Relaxed structures from a DFT study of the aqueous equilibrium [B(OH)4]⁻ + C2H2O4 ⇌ [B(C2O4)(OH)2]⁻ + 2 H2O; ligand, in any protonation state: oxalate

They can include metastable forms and fragments. Learned potentials proposed many of the starting structures.

A dissolved species (1 B, 2 C, 2 H and 6 O atoms, charge -1, singlet), relaxed in B3LYP-D4 in a continuum of water:
11
pbc="F F F"
B 0.605 -0.504 -0.371
O -2.464 1.254 0.028
C -1.351 0.763 0.061
O -0.878 -0.164 -0.719
C -0.247 1.156 1.074
O 0.815 0.444 0.822
O -0.374 1.987 1.953
O 1.487 -0.102 -1.407
O 0.725 -1.873 -0.015
H 0.06 -2.154 0.628
H 1.621 -0.808 -2.054

A dissolved species (1 B, 2 C, 2 H and 6 O atoms, charge -1, singlet), relaxed in B3LYP-D4 in a continuum of water:
11
pbc="F F F"
B -0.464 0.497 -0.343
O 1.442 -2.477 -0.071
C 0.858 -1.416 0.037
O 0.077 -0.859 -0.844
C 0.932 -0.49 1.278
O 0.205 0.565 1.046
O 1.568 -0.733 2.285
O -1.878 0.356 -0.255
O 0.047 1.594 -1.091
H -2.316 1.212 -0.15
H -0.47 1.75 -1.893

A dissolved species with 12 outer waters (1 B, 2 C, 26 H and 18 O atoms, charge -1, singlet), relaxed in B3LYP-D4 in a continuum of water:
47
pbc="F F F"
B -0.399 1.738 -0.927
O 2.454 -0.338 -0.633
C 1.492 0.413 -0.524
O 0.677 0.753 -1.464
C 1.081 1.129 0.779
O 0.052 1.884 0.527
O 1.645 1.001 1.851
O -1.652 1.077 -1.032
O -0.262 3.005 -1.564
H -2.347 1.434 -0.433
H -0.554 2.932 -2.501
O 1.195 -2.939 2.23
H 2.082 -2.586 1.987
H 1.019 -2.583 3.132
O 0.692 -1.836 4.733
H -0.026 -2.283 5.205
H 0.336 -0.936 4.515
O 2.003 -2.412 -2.472
H 2.262 -1.648 -1.913
H 2.215 -2.14 -3.378
O -0.977 2.41 -4.208
H -1.325 1.503 -4.049
H -1.721 2.897 -4.594
O -3.451 1.814 0.884
H -4.372 1.588 0.683
H -3.118 1.072 1.448
O -2.265 -0.208 2.294
H -1.673 -0.704 1.66
H -2.846 -0.875 2.689
O -0.232 0.636 3.991
H -1.005 0.382 3.433
H 0.448 0.903 3.341
O 2.4 3.741 -1.452
H 2.877 2.902 -1.542
H 1.448 3.488 -1.515
O -1.876 -0.153 -3.372
H -2.789 -0.343 -3.636
H -1.939 0.293 -2.485
O -0.491 -1.396 0.704
H -0.607 -1.762 -0.203
H 0.105 -2.012 1.195
O -0.732 -2.356 -1.913
H 0.216 -2.395 -2.179
H -1.121 -1.652 -2.474
O 3.612 -1.798 1.449
H 3.263 -1.222 0.733
H 4.205 -2.419 1.001
